Relaxed structures: Ba3Lu2O6

Films of Ba3Lu2O6 with (101) faces were cut to different thicknesses. Each has the bulk's composition, and bare surfaces. Indices refer to the conventional cell of the ordered crystal (I4/mmm). The in-plane lattice was held at the bulk's, and all atoms relaxed.

Ba3Lu2O6 (I4/mmm), relaxed in r2SCAN+rVV10:
{"group": "I4/mmm", "cell": {"a": 4.279, "c": 21.331}, "sites": [["Ba", "2a", 0, 0, 0], ["Ba", "4e", 0, 0, 0.1823], ["Lu", "4e", 0, 0, 0.3985], ["O", "4e", 0, 0, 0.302], ["O", "8g", 0, 0.5, 0.0835]]}

The (101) surface of Ba3Lu2O6 (I4/mmm), 4.2 Å film, relaxed in HSE06:
11
Lattice="4.3033 0 0 -2.1517 10.9236 0 0 0 16.488" pbc="T T F"
O 0 1.299 6.449
Lu 2.152 1.691 6.688
O 2.152 3.627 7.448
Ba 2.152 6.148 7.629
O 0 8.341 7.929
Ba 2.152 10.071 8.244
O 2.152 0.877 8.559
Ba 0 3.071 8.859
O 0 5.592 9.04
Lu 0 7.528 9.8
O 2.152 7.92 10.04

The (101) surface of Ba3Lu2O6 (I4/mmm), 4.2 Å film, relaxed in PBEsol:
11
Lattice="4.2695 0 0 -2.1348 10.8109 0 0 0 16.488" pbc="T T F"
O 0 1.278 6.476
Lu 2.135 1.674 6.703
O 2.135 3.594 7.465
Ba 2.135 6.1 7.623
O 0 8.256 7.922
Ba 2.135 9.967 8.244
O 2.135 0.868 8.566
Ba 0 3.023 8.865
O 0 5.53 9.023
Lu 0 7.45 9.786
O 2.135 7.846 10.012

The (101) surface of Ba3Lu2O6 (I4/mmm), 4.2 Å film, relaxed in r2SCAN:
11
Lattice="4.2956 0 0 -2.1478 10.9339 0 0 0 16.488" pbc="T T F"
O 0 1.304 6.46
Lu 2.148 1.7 6.697
O 2.148 3.629 7.45
Ba 2.148 6.163 7.607
O 0 8.339 7.922
Ba 2.148 10.081 8.244
O 2.148 0.889 8.566
Ba 0 3.064 8.881
O 0 5.599 9.038
Lu 0 7.528 9.791
O 2.148 7.923 10.028

The (101) surface of Ba3Lu2O6 (I4/mmm), 4.2 Å film, relaxed in r2SCAN+rVV10:
11
Lattice="4.2791 0 0 -2.1395 10.879 0 0 0 16.488" pbc="T T F"
O 0 1.285 6.456
Lu 2.14 1.69 6.691
O 2.14 3.616 7.441
Ba 2.14 6.142 7.605
O 0 8.29 7.921
Ba 2.14 10.03 8.244
O 2.14 0.892 8.567
Ba 0 3.04 8.883
O 0 5.565 9.047
Lu 0 7.491 9.797
O 2.14 7.896 10.032

The (101) surface of Ba3Lu2O6 (I4/mmm), 8.4 Å film, relaxed in HSE06:
22
Lattice="4.3033 0 0 -2.1517 10.9236 0 0 0 20.6738" pbc="T T F"
O 0 1.385 6.395
Lu 2.152 1.814 6.661
O 2.152 3.699 7.497
Ba 2.152 6.266 7.719
O 0 8.031 7.874
Ba 2.152 10.067 8.091
O 2.152 0.713 8.434
Ba 0 3.094 9.017
O 0 5.557 9.637
Lu 0 7.591 9.987
O 2.152 7.986 10.086
O 0 0.38 10.588
Lu 2.152 0.776 10.687
O 2.152 2.81 11.037
Ba 2.152 5.273 11.657
O 0 7.653 12.24
Ba 2.152 9.223 12.583
O 2.152 0.336 12.8
Ba 0 2.1 12.955
O 0 4.668 13.177
Lu 0 6.552 14.012
O 2.152 6.981 14.278

The (101) surface of Ba3Lu2O6 (I4/mmm), 8.4 Å film, relaxed in PBEsol:
22
Lattice="4.2695 0 0 -2.1348 10.8109 0 0 0 20.6738" pbc="T T F"
O 0 1.38 6.435
Lu 2.135 1.809 6.687
O 2.135 3.673 7.542
Ba 2.135 6.211 7.75
O 0 7.983 7.895
Ba 2.135 9.966 8.103
O 2.135 0.728 8.451
Ba 0 3.037 9.036
O 0 5.511 9.625
Lu 0 7.533 9.99
O 2.135 7.919 10.098
O 0 0.362 10.576
Lu 2.135 0.747 10.684
O 2.135 2.769 11.049
Ba 2.135 5.243 11.638
O 0 7.553 12.223
Ba 2.135 9.125 12.571
O 2.135 0.297 12.779
Ba 0 2.069 12.924
O 0 4.607 13.132
Lu 0 6.471 13.987
O 2.135 6.901 14.239

The (101) surface of Ba3Lu2O6 (I4/mmm), 8.4 Å film, relaxed in r2SCAN:
22
Lattice="4.2956 0 0 -2.1478 10.9339 0 0 0 20.6738" pbc="T T F"
O 0 1.408 6.404
Lu 2.148 1.832 6.665
O 2.148 3.709 7.504
Ba 2.148 6.273 7.721
O 0 8.093 7.887
Ba 2.148 10.072 8.084
O 2.148 0.761 8.446
Ba 0 3.07 9.027
O 0 5.585 9.607
Lu 0 7.612 9.986
O 2.148 7.998 10.091
O 0 0.376 10.583
Lu 2.148 0.763 10.688
O 2.148 2.79 11.067
Ba 2.148 5.304 11.647
O 0 7.613 12.227
Ba 2.148 9.236 12.589
O 2.148 0.282 12.787
Ba 0 2.102 12.953
O 0 4.665 13.169
Lu 0 6.542 14.009
O 2.148 6.967 14.27

The (101) surface of Ba3Lu2O6 (I4/mmm), 8.4 Å film, relaxed in r2SCAN+rVV10:
22
Lattice="4.2791 0 0 -2.1395 10.879 0 0 0 20.6738" pbc="T T F"
O 0 1.399 6.409
Lu 2.14 1.828 6.67
O 2.14 3.698 7.519
Ba 2.14 6.243 7.732
O 0 8.071 7.893
Ba 2.14 10.016 8.084
O 2.14 0.765 8.453
Ba 0 3.043 9.04
O 0 5.56 9.607
Lu 0 7.585 9.99
O 2.14 7.97 10.096
O 0 0.363 10.578
Lu 2.14 0.747 10.684
O 2.14 2.773 11.067
Ba 2.14 5.289 11.634
O 0 7.567 12.221
Ba 2.14 9.196 12.59
O 2.14 0.262 12.781
Ba 0 2.09 12.942
O 0 4.634 13.155
Lu 0 6.505 14.004
O 2.14 6.933 14.265

The (101) surface of Ba3Lu2O6 (I4/mmm), 12.6 Å film, relaxed in HSE06:
33
Lattice="4.3033 0 0 -2.1517 10.9236 0 0 0 24.8595" pbc="T T F"
O 0 1.34 6.417
Lu 2.152 1.775 6.692
O 2.152 3.642 7.545
Ba 2.152 6.25 7.615
O 0 7.771 7.778
Ba 2.152 10.061 8.11
O 2.152 0.642 8.451
Ba 0 3.076 9.074
O 0 5.439 9.861
O 2.152 7.9 9.946
Lu 0 7.492 9.952
O 0 0.388 10.523
Lu 2.152 0.785 10.703
O 2.152 2.801 11.176
Ba 2.152 5.326 11.71
O 0 7.547 12.166
Ba 2.152 9.219 12.43
O 0 10.891 12.694
Ba 0 2.189 13.149
O 0 4.713 13.684
Lu 0 6.729 14.157
O 2.152 7.126 14.336
Lu 2.152 0.023 14.907
O 2.152 10.538 14.914
O 2.152 2.075 14.999
Ba 2.152 4.438 15.785
O 0 6.873 16.409
Ba 2.152 8.377 16.749
O 0 10.667 17.082
Ba 0 1.264 17.245
O 0 3.872 17.314
Lu 0 5.739 18.167
O 2.152 6.174 18.443

The (101) surface of Ba3Lu2O6 (I4/mmm), 12.6 Å film, relaxed in PBEsol:
33
Lattice="4.2695 0 0 -2.1348 10.8109 0 0 0 24.8595" pbc="T T F"
O 0 1.339 6.472
Lu 2.135 1.773 6.734
O 2.135 3.623 7.603
Ba 2.135 6.198 7.677
O 0 7.752 7.82
Ba 2.135 9.955 8.135
O 2.135 0.661 8.484
Ba 0 3.026 9.103
O 0 5.404 9.848
Lu 0 7.444 9.971
O 2.135 7.833 9.977
O 0 0.378 10.537
Lu 2.135 0.776 10.713
O 2.135 2.778 11.197
Ba 2.135 5.294 11.716
O 0 7.468 12.169
Ba 2.135 9.124 12.43
O 0 10.78 12.69
Ba 0 2.143 13.143
O 0 4.659 13.662
Lu 0 6.66 14.147
O 2.135 7.059 14.323
O 2.135 10.415 14.882
Lu 0 10.803 14.888
O 2.135 2.033 15.011
Ba 2.135 4.411 15.757
O 0 6.776 16.375
Ba 2.135 8.293 16.724
O 0 10.495 17.039
Ba 0 1.239 17.183
O 0 3.814 17.257
Lu 0 5.663 18.126
O 2.135 6.098 18.387

The (101) surface of Ba3Lu2O6 (I4/mmm), 12.6 Å film, relaxed in r2SCAN:
33
Lattice="4.2956 0 0 -2.1478 10.9339 0 0 0 24.8595" pbc="T T F"
O 0 1.364 6.426
Lu 2.148 1.796 6.694
O 2.148 3.66 7.544
Ba 2.148 6.258 7.647
O 0 7.892 7.803
Ba 2.148 10.057 8.097
O 2.148 0.699 8.466
Ba 0 3.056 9.075
O 0 5.484 9.782
Lu 0 7.528 9.952
O 2.148 7.912 9.966
O 0 0.394 10.538
Lu 2.148 0.791 10.703
O 2.148 2.801 11.188
Ba 2.148 5.357 11.711
O 0 7.534 12.161
Ba 2.148 9.228 12.43
O 0 10.921 12.698
Ba 0 2.164 13.148
O 0 4.72 13.671
Lu 0 6.731 14.157
O 2.148 7.127 14.322
O 2.148 10.543 14.894
Lu 0 10.927 14.907
O 2.148 2.037 15.077
Ba 2.148 4.466 15.785
O 0 6.822 16.394
Ba 2.148 8.398 16.763
O 0 10.564 17.056
Ba 0 1.263 17.213
O 0 3.861 17.316
Lu 0 5.726 18.165
O 2.148 6.157 18.434

The (101) surface of Ba3Lu2O6 (I4/mmm), 12.6 Å film, relaxed in r2SCAN+rVV10:
33
Lattice="4.2791 0 0 -2.1395 10.879 0 0 0 24.8595" pbc="T T F"
O 0 1.36 6.436
Lu 2.14 1.793 6.705
O 2.14 3.652 7.564
Ba 2.14 6.225 7.673
O 0 7.892 7.819
Ba 2.14 9.998 8.1
O 2.14 0.708 8.479
Ba 0 3.03 9.092
O 0 5.466 9.771
Lu 0 7.508 9.96
O 2.14 7.885 9.978
O 0 0.386 10.546
Lu 2.14 0.783 10.705
O 2.14 2.791 11.195
Ba 2.14 5.34 11.715
O 0 7.496 12.16
Ba 2.14 9.181 12.43
O 0 10.866 12.699
Ba 0 2.144 13.145
O 0 4.692 13.664
Lu 0 6.7 14.155
O 2.14 7.098 14.314
O 2.14 10.477 14.881
Lu 0 10.855 14.9
O 2.14 2.017 15.088
Ba 2.14 4.454 15.767
O 0 6.775 16.38
Ba 2.14 8.365 16.759
O 0 10.47 17.04
Ba 0 1.258 17.186
O 0 3.831 17.295
Lu 0 5.69 18.155
O 2.14 6.124 18.423
